Relaxed point defects in SnSr3Te4 (R-3m)

Each is one defect in a periodic cell, named by the atoms that it adds and removes. Nearby atoms may have rearranged, and its site needn't be the most stable one. Unless it was free, the lattice is the bulk crystal's, which may come from another functional.

Na in place of one Sr atom (NaSn7Sr20Te28, charge +1), loosely relaxed in r2SCAN:
56
Lattice="-11.7288 4.063 0 -2.3458 12.1889 0 -2.3458 -1.3543 -15.3528" pbc="T T T"
Sn -6.998 6.772 -15.321
Te -7.019 1.37 -13.571
Te -9.37 5.435 -13.572
Te -4.688 5.451 -13.552
Te -11.7 9.457 -13.572
Te -7.017 9.467 -13.554
Te -14.067 13.536 -13.561
Te -14.088 5.403 -13.543
Sr -11.724 4.067 -11.552
Sr -11.731 12.182 -11.553
Sr -7.039 4.068 -11.544
Sr -14.08 8.131 -11.549
Sr -9.377 8.122 -11.547
Sr -4.686 8.133 -11.529
Sr -7.051 12.179 -11.547
Te -9.374 2.695 -9.636
Te -4.676 2.707 -9.637
Te -11.737 6.774 -9.636
Te -7.051 6.772 -9.62
Te -14.065 10.832 -9.63
Te -9.388 10.831 -9.625
Te -4.693 10.853 -9.636
Sr -7.02 1.359 -7.663
Sr -9.391 5.409 -7.666
Sr -4.691 5.421 -7.663
Sr -11.737 9.476 -7.671
Sr -2.343 1.345 -7.634
Sr -7.021 9.495 -7.647
Sr -14.094 13.56 -7.647
Te -11.736 4.064 -5.724
Te -7.036 4.061 -5.704
Te -2.341 4.067 -5.704
Te -9.384 8.134 -5.711
Te -4.692 8.117 -5.712
Te -11.731 12.182 -5.711
Te -7.075 12.195 -5.725
Na -4.715 10.827 -3.936
Sr -9.401 2.726 -3.809
Sr -4.685 2.688 -3.812
Sr -11.733 6.741 -3.805
Sr -7.01 6.781 -3.8
Sr -2.373 6.784 -3.805
Sr -9.359 10.851 -3.815
Te -2.353 1.352 -1.779
Te -9.383 5.431 -1.796
Te -4.686 5.393 -1.784
Te -11.738 9.495 -1.808
Te -7.075 9.482 -1.77
Te -2.348 9.487 -1.799
Te -9.387 13.537 -1.797
Sn -2.336 3.895 -0.069
Sn -9.353 8.211 -0.058
Sn -11.876 12.221 -0.053
Sn -11.712 4.07 -0.011
Sn -7.014 4.054 -0.02
Sn -7.078 12.141 -0.047
